Relaxed structures: Immm Nb3B4(001) on I4/mmm CsAuCl3(001)

5 cells of Nb3B4(001) on 1 of CsAuCl3(001), with [120] along [100]; the film is strained by +4.3% and −0.7% in the plane and −0.6% along its normal. The learned potential PET-MAD placed the film on the substrate, for up to three pairs of terminations. DFT then relaxed up to 6 Å on each side of the interface, with the rest of the substrate held and the rest of the film rigid, and the same atoms of each slab alone.

The interface (10 Au, 40 B, 30 Cl, 10 Cs and 30 Nb atoms), relaxed in r2SCAN+rVV10:
120
Lattice="7.3266 0 0 0 7.3266 0 0 0 53.76" pbc="T T F"
Cl 0.003 0 6.515
Cs 3.674 7.321 6.731
Au 0.007 0 8.832
Cl 2.008 2 8.977
Cl 5.33 2.002 8.976
Au 3.667 3.661 8.961
Cl 2 5.318 8.971
Cl 5.327 5.323 8.98
Cl 0.006 7.321 11.155
Cs 0.003 3.657 11.622
Cs 3.666 7.323 11.683
Cl 3.663 3.663 12.027
Au 0 0 14.34
Cl 1.664 1.664 14.34
Cl 5.663 1.664 14.34
Au 3.663 3.663 14.34
Cl 1.664 5.663 14.34
Cl 5.663 5.663 14.34
Cl 3.663 3.663 16.652
Cs 3.663 0 17.034
Cs 0 3.663 17.034
Cl 0 0 17.417
Au 0 0 19.729
Cl 2 2 19.729
Cl 5.327 2 19.729
Au 3.663 3.663 19.729
Cl 2 5.327 19.729
Cl 5.327 5.327 19.729
Cl 0 0 22.041
Cs 3.663 0 22.424
Cs 0 3.663 22.424
Cl 3.663 3.663 22.806
Au 0 0 25.119
Cl 1.664 1.664 25.119
Cl 5.663 1.664 25.119
Au 3.663 3.663 25.119
Cl 1.664 5.663 25.119
Cl 5.663 5.663 25.119
Cl 3.663 3.663 27.431
Cs 7.312 3.656 27.525
Cs 3.96 7.303 27.57
Cl 0.724 0.099 28.377
Cl 5.61 1.659 30.502
Cs 2.251 2.211 30.817
Au 6.843 7.164 31.2
Cl 0.761 5.374 31.985
Cl 4.154 3.47 33.942
Cl 5.295 0.272 33.991
Cl 1.048 1.864 33.952
Au 1.138 5.582 34.439
Nb 4.783 1.886 35.935
Nb 1.784 0.536 36.016
Nb 0.444 3.222 36.01
Nb 3.406 4.703 36.017
Nb 6.14 6.383 36.031
B 1.104 5.537 36.746
B 6.968 1.154 36.824
B 2.594 2.61 36.821
B 5.579 4.087 36.773
B 3.984 7.001 36.79
B 3.315 1.151 37.667
B 6.249 2.613 37.665
B 1.842 4.095 37.652
B 4.782 5.539 37.684
B 0.391 6.986 37.652
Nb 5.512 0.411 38.614
Nb 1.119 1.877 38.617
Nb 4.052 3.346 38.611
Nb 6.984 4.809 38.61
Nb 2.573 6.27 38.601
B 3.322 1.147 39.49
B 6.245 2.612 39.489
B 1.851 4.079 39.485
B 4.781 5.541 39.485
B 0.389 7.002 39.486
B 6.978 1.14 40.463
B 2.589 2.616 40.462
B 5.52 4.077 40.459
B 1.119 5.541 40.461
B 4.045 7.004 40.459
Nb 1.852 0.413 41.181
Nb 4.783 1.878 41.181
Nb 0.387 3.343 41.181
Nb 3.317 4.809 41.181
Nb 6.248 6.274 41.181
Nb 6.98 1.146 42.999
Nb 2.584 2.611 42.999
Nb 5.515 4.077 42.999
Nb 1.119 5.542 42.999
Nb 4.049 7.007 42.999
B 1.851 0.413 43.721
B 4.782 1.878 43.721
B 0.386 3.343 43.721
B 3.316 4.809 43.721
B 6.247 6.274 43.721
B 5.514 0.414 44.678
B 1.118 1.88 44.678
B 4.048 3.345 44.678
B 6.979 4.81 44.678
B 2.583 6.276 44.678
Nb 3.317 1.146 45.574
Nb 6.247 2.611 45.574
Nb 1.852 4.076 45.574
Nb 4.782 5.542 45.574
Nb 0.386 7.007 45.574
B 5.512 0.414 46.459
B 1.117 1.879 46.459
B 4.047 3.345 46.459
B 6.978 4.81 46.459
B 2.582 6.276 46.459
B 1.849 0.412 47.414
B 4.779 1.877 47.414
B 0.384 3.342 47.414
B 3.314 4.807 47.414
B 6.245 6.273 47.414
Nb 6.979 1.145 48.093
Nb 2.583 2.61 48.093
Nb 5.514 4.076 48.093
Nb 1.118 5.541 48.093
Nb 4.048 7.006 48.093

The slab of I4/mmm CsAuCl3(001) alone (10 Au, 30 Cl and 10 Cs atoms), relaxed in r2SCAN+rVV10:
50
Lattice="7.3266 0 0 0 7.3266 0 0 0 40.32" pbc="T T F"
Cl 0.003 0 6.95
Cs 3.674 7.321 7.166
Au 0.007 0 9.267
Cl 2.008 2 9.412
Cl 5.33 2.002 9.411
Au 3.667 3.661 9.396
Cl 2 5.318 9.406
Cl 5.327 5.323 9.415
Cl 0.006 7.321 11.59
Cs 0.003 3.657 12.057
Cs 3.666 7.323 12.118
Cl 3.663 3.663 12.463
Au 0 0 14.775
Cl 1.664 1.664 14.775
Cl 5.663 1.664 14.775
Au 3.663 3.663 14.775
Cl 1.664 5.663 14.775
Cl 5.663 5.663 14.775
Cl 3.663 3.663 17.087
Cs 3.663 0 17.47
Cs 0 3.663 17.47
Cl 0 0 17.852
Au 0 0 20.164
Cl 2 2 20.164
Cl 5.327 2 20.164
Au 3.663 3.663 20.164
Cl 2 5.327 20.164
Cl 5.327 5.327 20.164
Cl 0 0 22.477
Cs 3.663 0 22.859
Cs 0 3.663 22.859
Cl 3.663 3.663 23.241
Au 0 0 25.554
Cl 1.664 1.664 25.554
Cl 5.663 1.664 25.554
Au 3.663 3.663 25.554
Cl 1.664 5.663 25.554
Cl 5.663 5.663 25.554
Cl 3.663 3.663 27.866
Cs 3.663 7.326 28.206
Cs 7.325 3.662 28.266
Cl 7.322 0.001 28.726
Cl 2.005 2.016 30.899
Cl 5.313 2.015 30.903
Au 3.659 3.664 30.906
Cl 2.006 5.313 30.898
Cl 5.314 5.312 30.904
Au 7.323 0 31.051
Cs 3.656 0 33.145
Cl 7.324 7.325 33.366

The strained slab of Immm Nb3B4(001) alone (40 B and 30 Nb atoms), relaxed in r2SCAN+rVV10:
70
Lattice="7.3266 0 0 0 7.3266 0 0 0 25.6" pbc="T T F"
Nb 6.546 1.425 6.785
Nb 2.151 2.89 6.785
Nb 5.081 4.355 6.785
Nb 0.685 5.821 6.785
Nb 3.615 7.286 6.785
B 1.418 0.692 7.464
B 4.348 2.157 7.464
B 7.279 3.623 7.464
B 2.883 5.088 7.464
B 5.814 6.554 7.464
B 5.081 0.692 8.374
B 0.685 2.158 8.374
B 3.616 3.623 8.374
B 6.546 5.088 8.374
B 2.15 6.554 8.374
Nb 2.882 1.425 9.32
Nb 5.813 2.89 9.32
Nb 1.417 4.356 9.32
Nb 4.348 5.821 9.32
Nb 7.279 7.287 9.32
B 5.081 0.692 10.202
B 0.685 2.158 10.202
B 3.616 3.623 10.202
B 6.546 5.088 10.202
B 2.15 6.554 10.202
B 1.418 0.692 11.17
B 4.348 2.158 11.17
B 7.279 3.623 11.17
B 2.883 5.088 11.17
B 5.813 6.554 11.17
Nb 6.546 1.425 11.89
Nb 2.15 2.89 11.89
Nb 5.081 4.356 11.89
Nb 0.685 5.821 11.89
Nb 3.615 7.286 11.89
Nb 1.417 0.693 13.708
Nb 4.348 2.158 13.708
Nb 7.278 3.624 13.708
Nb 2.882 5.089 13.708
Nb 5.813 6.554 13.708
B 6.545 1.425 14.43
B 2.149 2.891 14.43
B 5.08 4.356 14.43
B 0.684 5.821 14.43
B 3.615 7.287 14.43
B 2.881 1.427 15.387
B 5.812 2.892 15.387
B 1.416 4.357 15.387
B 4.347 5.823 15.387
B 7.277 7.288 15.387
Nb 5.08 0.693 16.284
Nb 0.684 2.158 16.284
Nb 3.615 3.623 16.284
Nb 6.546 5.089 16.284
Nb 2.15 6.554 16.284
B 2.88 1.427 17.168
B 5.811 2.892 17.168
B 1.415 4.357 17.168
B 4.345 5.823 17.168
B 7.276 7.288 17.168
B 6.543 1.424 18.123
B 2.147 2.889 18.123
B 5.078 4.354 18.123
B 0.682 5.82 18.123
B 3.613 7.285 18.123
Nb 1.416 0.692 18.803
Nb 4.347 2.158 18.803
Nb 7.277 3.623 18.803
Nb 2.881 5.088 18.803
Nb 5.812 6.554 18.803
